Relaxed surfaces of BiCuO2 (P21/m)

Miller indices refer to the conventional cell with roughly a = 6.1 Å, b = 3.6 Å, c = 6.6 Å, beta = 116.7°. A slab's termination, or an adsorbate's site, needn't be the most stable one. Unless it was free, the lattice is the bulk crystal's, which may come from another functional.

A (001) slab (6 Bi, 6 Cu and 12 O atoms), relaxed in r2SCAN+rVV10:
24
Lattice="3.5588 0 0 0 6.0197 0 0 0 29.7479" pbc="T T F"
O 0.89 1.714 7.241
Bi 2.669 0.386 7.456
Cu 0.89 3.347 8.019
O 0.89 5.093 8.531
O 2.669 0.965 9.49
Cu 2.669 2.734 9.935
Bi 0.89 5.7 10.617
O 2.669 4.344 10.791
O 0.89 4.626 13.091
Bi 2.669 3.255 13.276
Cu 0.89 0.223 13.933
O 0.89 1.976 14.409
O 2.669 3.903 15.339
Cu 2.669 5.656 15.815
Bi 0.89 2.624 16.472
O 2.669 1.253 16.657
O 0.89 1.535 18.957
Bi 2.669 0.179 19.131
Cu 0.89 3.145 19.813
O 0.89 4.914 20.258
O 2.669 0.786 21.217
Cu 2.669 2.532 21.729
Bi 0.89 5.493 22.292
O 2.669 4.164 22.507
